Relaxed structures from a DFT study of these cases:
- an O vacancy with added Cl near the interface of amorphous Al2O3 on bixbyite In2O3(001)
- an O vacancy near the interface of amorphous Al2O3 on bixbyite In2O3(001)

They can include metastable forms and reference structures, such as a clean host or a free molecule. Learned potentials proposed many of the starting structures, and made any amorphous part.

A periodic cell (Al44ClIn48O137, charge +1), relaxed in r2SCAN:
230
Lattice="10.1571 0 0 0 10.1571 0 0 0 26.5713" pbc="T T T"
O 6.464 4.031 0.117
O 1.949 4.531 0.248
O 3.863 9.483 0.337
In 2.662 7.771 0.904
In 0.063 4.986 1.018
In 0.186 9.83 1.026
In 7.85 2.701 1.07
In 7.569 7.762 1.102
In 5.271 0.592 1.221
In 2.681 2.801 1.216
In 5.307 5.435 1.223
O 9.272 1.24 2.055
O 1.168 6.437 2.116
O 6.288 9.113 2.108
O 4.175 4.049 2.246
O 3.978 6.805 2.313
O 8.714 4.15 2.434
O 9.042 8.665 2.445
O 1.694 9.159 2.374
O 3.644 1.348 2.53
O 6.757 6.349 2.495
O 6.481 1.76 2.611
O 1.362 3.632 2.693
In 7.794 0.126 3.293
In 2.626 5.266 3.281
In 9.9 2.679 3.6
In 0.451 7.767 3.609
In 5.494 7.788 3.619
In 4.895 2.676 3.751
In 2.648 0.121 3.927
In 7.774 5.238 4.002
O 1.243 1.63 4.704
O 3.988 8.732 4.737
O 8.688 1.279 4.849
O 6.413 3.705 4.821
O 9.069 6.823 4.77
O 6.753 9.217 4.844
O 3.628 4.154 4.94
O 1.704 6.359 4.86
O 9.174 4.032 5.219
O 6.302 6.479 5.193
O 1.226 9.103 5.177
O 4.03 1.351 5.266
In 2.45 2.705 5.992
In 0.102 0.471 6.184
In 7.756 2.702 6.214
In 5.244 4.978 6.172
In 0.098 5.61 6.172
In 2.661 7.792 6.169
In 7.728 7.795 6.184
In 5.197 9.99 6.203
O 6.349 1.343 7.22
O 1.225 4.102 7.176
O 4.032 6.394 7.21
O 9.16 9.108 7.157
O 1.683 1.29 7.514
O 8.697 6.362 7.537
O 3.631 9.193 7.53
O 9.095 1.73 7.622
O 6.745 4.12 7.571
O 1.257 6.915 7.585
O 6.389 8.739 7.612
Cl 3.89 3.478 7.904
In 7.779 0.115 8.398
In 2.451 5.473 8.524
In 0.492 2.7 8.743
In 4.863 7.788 8.76
In 9.914 7.806 8.776
In 5.86 2.575 8.953
In 2.699 0.181 9.084
In 7.784 5.243 9.1
O 6.412 6.805 9.845
O 9.12 3.642 9.871
O 1.345 8.761 9.879
O 8.739 9.187 9.945
O 6.939 1.173 10.048
O 4.117 1.688 9.995
O 1.685 4.15 9.979
O 3.619 6.413 9.982
O 1.295 1.371 10.322
O 9.206 6.419 10.323
O 4.103 9.146 10.311
O 6.449 4.046 10.372
In 0.145 4.875 11.331
In 5.267 5.603 11.304
In 7.742 7.773 11.308
In 2.7 7.851 11.336
In 0.153 9.995 11.314
In 5.196 0.484 11.413
In 2.716 2.674 11.351
In 7.866 2.693 11.371
O 4.157 4.032 12.161
O 1.247 6.436 12.342
O 6.304 9.101 12.269
O 9.244 1.359 12.414
O 6.826 6.344 12.619
O 9.12 8.759 12.643
O 6.453 1.795 12.67
O 1.385 3.639 12.746
O 8.796 4.121 12.679
O 4.051 6.874 12.691
O 1.699 9.205 12.677
O 3.638 1.3 12.872
In 2.745 5.273 13.385
In 7.71 0.112 13.463
In 0.418 7.732 13.826
In 4.942 2.733 13.887
In 10.039 2.736 13.966
In 5.527 7.735 13.968
In 7.887 5.308 14.187
In 2.575 0.064 14.32
O 3.823 4.245 14.81
O 8.929 6.988 14.888
O 6.995 8.956 14.91
O 4.172 9.033 15.019
O 1.082 1.412 15.11
O 6.732 3.566 15.098
O 8.698 1.121 15.218
O 5.813 1.234 15.222
O 2.142 6.294 15.242
O 6.111 6.133 15.268
O 9.357 4.168 15.363
O 1.117 8.907 15.457
Al 7.267 1.993 15.803
Al 8.019 8.075 15.978
Al 4.792 0.129 16.11
Al 10.149 0.173 16.121
O 3.356 1.157 16.285
Al 6.048 4.731 16.28
Al 3.072 4.928 16.288
O 1.617 3.87 16.426
Al 1.696 7.309 16.678
Al 1.932 2.09 16.756
Al 0.073 4.774 16.752
O 9.152 9.06 16.949
O 4.64 4.083 17.12
O 0.138 6.507 17.215
O 7.484 4.867 17.404
O 7.073 7.593 17.371
O 0.638 1.082 17.553
O 7.319 2.056 17.566
O 2.886 6.132 17.635
O 5.596 9.889 17.596
O 1.479 8.511 18.029
O 9.783 3.935 18.342
Al 8.018 3.462 18.434
Al 7.594 6.309 18.417
Al 9.884 8.121 18.38
O 2.462 2.778 18.485
Al 4.183 3.201 18.567
Al 5.87 8.297 18.587
Al 6.528 0.81 18.725
O 4.156 8.012 18.992
Al 0.761 0.697 19.289
O 5.025 1.816 19.384
Al 1.107 3.574 19.386
Al 3.424 6.25 19.389
O 6.202 6.585 19.403
Al 2.604 8.718 19.364
O 8.906 6.941 19.459
O 6.832 9.403 19.611
O 9.755 9.52 19.629
O 6.936 3.909 19.727
O 4.292 4.573 19.655
O 2.465 0.27 19.771
O 7.731 1.448 20.043
O 0.307 2.179 20.187
O 1.895 4.833 20.326
O 2.115 7.301 20.283
Al 5.943 5.305 20.602
Al 8.245 9.827 20.668
Al 3.936 1.017 20.772
Al 6.487 2.562 20.915
O 4.295 6.269 21.217
Al 8.566 6.778 21.26
Al 3.671 4.249 21.421
O 3.101 2.476 21.517
Al 9.26 2.264 21.569
Al 1.659 6.164 21.636
O 5.538 1.217 21.731
O 7.305 5.675 21.744
O 5.44 3.941 21.787
O 7.9 8.365 21.801
O 3.739 9.494 21.773
O 9.163 0.534 22.025
O 10.051 6.113 22.003
O 7.755 2.945 22.11
Al 3.988 7.723 22.192
O 0.149 3.385 22.516
Al 1.832 2.851 22.821
O 2.52 4.673 22.754
O 1.488 0.971 22.939
O 2.393 7.355 22.852
Al 6.925 4.233 23.078
Al 2.93 10.154 23.196
Al 6.937 8.292 23.332
Al 0.005 0.073 23.395
Al 9.941 4.951 23.398
Al 5.726 1.185 23.473
O 5.213 7.741 23.491
O 0.101 8.565 23.939
O 6.893 10.018 23.97
O 4.104 0.919 24.122
O 6.156 2.729 24.162
O 8.419 4.666 24.169
O 6.105 5.386 24.166
O 7.937 7.37 24.427
Al 1.743 7.709 24.523
O 1.669 3.13 24.608
O 0.836 5.874 24.564
O 2.476 9.359 24.653
O 9.489 1.048 24.781
Al 4.823 6.377 24.875
Al 2.324 4.86 25.111
Al 7.476 5.792 25.247
O 4.107 4.607 25.338
Al 7.916 0.351 25.357
O 3.127 6.83 25.433
Al 9.439 7.764 25.372
Al 0.463 2.246 25.563
Al 5.257 3.281 25.561
Al 3.216 0.481 25.738
O 6.011 6.749 26.28
O 0.859 8.073 26.313
O 8.597 9.143 26.289
O 4.207 2.023 26.427
O 1.58 1.171 26.533
O 6.932 1.169 26.502
O 9.585 3.228 26.542
O 8.776 6.339 26.53

A periodic cell (Al44ClIn48O137, charge +1), relaxed in HSE06:
230
Lattice="10.1571 0 0 0 10.1571 0 0 0 26.5713" pbc="T T T"
O 1.546 1.098 -0.002
O 6.466 3.965 0.184
O 1.924 4.497 0.191
O 3.839 9.444 0.34
In 2.638 7.733 0.889
In 0.063 4.951 0.986
In 7.841 2.661 1.11
In 7.566 7.724 1.118
In 0.175 9.798 1.059
In 5.245 0.55 1.234
In 2.682 2.8 1.196
In 5.275 5.394 1.188
O 9.258 1.207 2.084
O 1.147 6.398 2.115
O 6.281 9.079 2.114
O 4.157 4.028 2.26
O 3.959 6.771 2.287
O 8.725 4.129 2.445
O 1.68 9.116 2.387
O 3.628 1.326 2.533
O 6.73 6.313 2.49
O 9.03 8.635 2.46
O 6.459 1.71 2.63
O 1.363 3.602 2.68
In 7.781 0.1 3.308
In 2.609 5.238 3.276
In 9.904 2.663 3.604
In 0.446 7.732 3.611
In 5.478 7.754 3.609
In 4.882 2.655 3.749
In 2.638 0.099 3.924
In 7.766 5.218 3.995
O 1.241 1.616 4.714
O 3.983 8.708 4.732
O 6.403 3.688 4.821
O 9.063 6.798 4.777
O 6.741 9.191 4.848
O 8.687 1.263 4.855
O 3.621 4.131 4.949
O 1.698 6.341 4.86
O 9.165 4.019 5.222
O 6.298 6.461 5.189
O 1.223 9.088 5.178
O 4.026 1.328 5.263
In 2.452 2.682 5.998
In 0.097 0.459 6.183
In 7.752 2.689 6.208
In 5.238 4.965 6.164
In 0.092 5.593 6.175
In 2.655 7.779 6.166
In 7.721 7.779 6.182
In 5.194 9.974 6.198
O 6.347 1.333 7.218
O 1.226 4.091 7.18
O 4.03 6.384 7.211
O 9.15 9.102 7.155
O 1.675 1.283 7.52
O 8.697 6.359 7.541
O 3.628 9.184 7.529
O 9.095 1.724 7.622
O 6.742 4.114 7.571
O 1.254 6.901 7.588
O 6.385 8.733 7.611
Cl 3.885 3.474 7.908
In 7.774 0.114 8.39
In 2.456 5.472 8.523
In 0.486 2.703 8.741
In 4.857 7.79 8.756
In 9.913 7.807 8.77
In 5.864 2.581 8.945
In 2.697 0.183 9.082
In 7.779 5.248 9.099
O 6.406 6.809 9.848
O 9.125 3.655 9.876
O 1.339 8.77 9.877
O 8.74 9.19 9.934
O 6.944 1.192 10.034
O 4.116 1.698 9.998
O 1.679 4.163 9.981
O 3.614 6.427 9.981
O 1.299 1.382 10.319
O 9.202 6.426 10.322
O 4.098 9.158 10.307
O 6.448 4.056 10.369
In 2.714 2.693 11.346
In 0.15 4.894 11.332
In 5.27 5.619 11.305
In 7.739 7.784 11.301
In 2.699 7.864 11.333
In 0.151 10.009 11.3
In 5.197 0.5 11.401
In 7.87 2.711 11.365
O 4.15 4.059 12.166
O 6.311 9.125 12.251
O 9.245 1.377 12.407
O 1.251 6.452 12.36
O 6.453 1.811 12.65
O 6.827 6.361 12.619
O 9.119 8.778 12.627
O 8.805 4.138 12.684
O 4.052 6.892 12.691
O 1.699 9.226 12.662
O 1.395 3.664 12.752
O 3.636 1.333 12.871
In 7.714 0.135 13.442
In 2.752 5.295 13.404
In 0.411 7.767 13.813
In 4.947 2.764 13.86
In 10.042 2.761 13.963
In 5.526 7.757 13.958
In 7.9 5.327 14.193
In 2.559 0.096 14.307
O 3.883 4.305 14.825
O 8.941 7.002 14.885
O 6.998 8.972 14.876
O 4.178 9.095 14.99
O 1.077 1.446 15.117
O 6.744 3.595 15.08
O 8.691 1.139 15.205
O 5.808 1.293 15.202
O 6.135 6.164 15.27
O 2.147 6.304 15.258
O 9.379 4.182 15.379
O 1.11 8.944 15.425
Al 7.272 2.024 15.795
Al 8.009 8.089 15.948
Al 4.779 0.199 16.078
Al 10.15 0.195 16.113
O 3.341 1.197 16.299
Al 6.021 4.739 16.254
Al 3.101 4.966 16.303
O 1.647 3.908 16.455
Al 1.723 7.317 16.691
Al 1.919 2.122 16.783
Al 0.089 4.785 16.778
O 9.141 9.07 16.92
O 4.641 4.097 17.156
O 0.176 6.514 17.246
O 7.469 4.886 17.386
O 7.052 7.635 17.351
O 5.638 9.979 17.534
O 0.621 1.103 17.557
O 7.335 2.099 17.558
O 3.022 6.227 17.612
O 1.444 8.553 17.993
Al 9.846 8.129 18.344
Al 8.015 3.503 18.435
O 9.79 3.971 18.385
Al 7.475 6.319 18.395
O 2.424 2.814 18.532
Al 5.872 8.42 18.489
Al 4.148 3.232 18.607
Al 6.524 0.871 18.716
O 4.182 8.202 18.945
O 5.969 6.516 19.25
Al 0.726 0.709 19.294
Al 3.765 6.41 19.319
Al 2.579 8.754 19.306
O 4.997 1.829 19.386
O 8.785 6.967 19.427
Al 1.092 3.581 19.484
O 6.828 9.432 19.57
O 9.73 9.516 19.623
O 6.901 3.926 19.712
O 4.204 4.591 19.712
O 2.423 0.276 19.781
O 7.695 1.463 20.039
O 2.187 7.257 20.131
O 0.262 2.174 20.211
O 1.816 4.724 20.62
Al 5.895 5.293 20.607
Al 8.216 9.864 20.658
Al 3.923 1.014 20.779
Al 6.481 2.575 20.921
O 4.364 6.351 21.197
Al 8.499 6.825 21.237
O 3.077 2.433 21.528
Al 3.612 4.221 21.493
Al 1.56 6.303 21.466
Al 9.287 2.282 21.636
O 5.532 1.223 21.737
O 7.253 5.719 21.692
O 5.428 3.939 21.786
O 7.844 8.405 21.788
O 3.722 9.49 21.777
O 9.999 6.172 21.949
O 9.14 0.544 22.036
O 7.764 2.983 22.097
Al 3.988 7.73 22.217
O 0.192 3.398 22.568
O 2.353 7.305 22.762
O 1.459 0.94 22.942
Al 1.872 2.807 22.908
Al 6.895 4.235 23.082
O 2.768 4.471 23.059
Al 2.911 10.151 23.192
Al 6.903 8.322 23.337
Al 10.138 0.053 23.404
Al 9.937 4.984 23.36
Al 5.692 1.193 23.482
O 5.195 7.755 23.518
O 0.097 8.543 23.931
O 6.863 10.033 23.985
O 4.073 0.915 24.128
O 8.405 4.716 24.12
O 6.133 2.734 24.171
O 6.089 5.395 24.158
O 7.927 7.411 24.416
O 0.871 5.837 24.498
Al 1.735 7.645 24.484
O 2.482 9.305 24.622
O 1.667 3.003 24.683
O 9.46 1.012 24.791
Al 4.825 6.367 24.907
Al 2.383 4.762 25.02
Al 7.476 5.837 25.21
Al 7.889 0.333 25.379
O 3.131 6.806 25.38
Al 9.432 7.783 25.381
O 4.172 4.613 25.533
Al 0.433 2.185 25.608
Al 5.278 3.233 25.623
Al 3.185 0.435 25.743
O 6.038 6.731 26.284
O 0.856 8.046 26.303
O 8.588 9.135 26.315
O 4.189 1.972 26.439
O 6.903 1.148 26.519
O 8.778 6.337 26.503
O 9.553 3.182 26.561
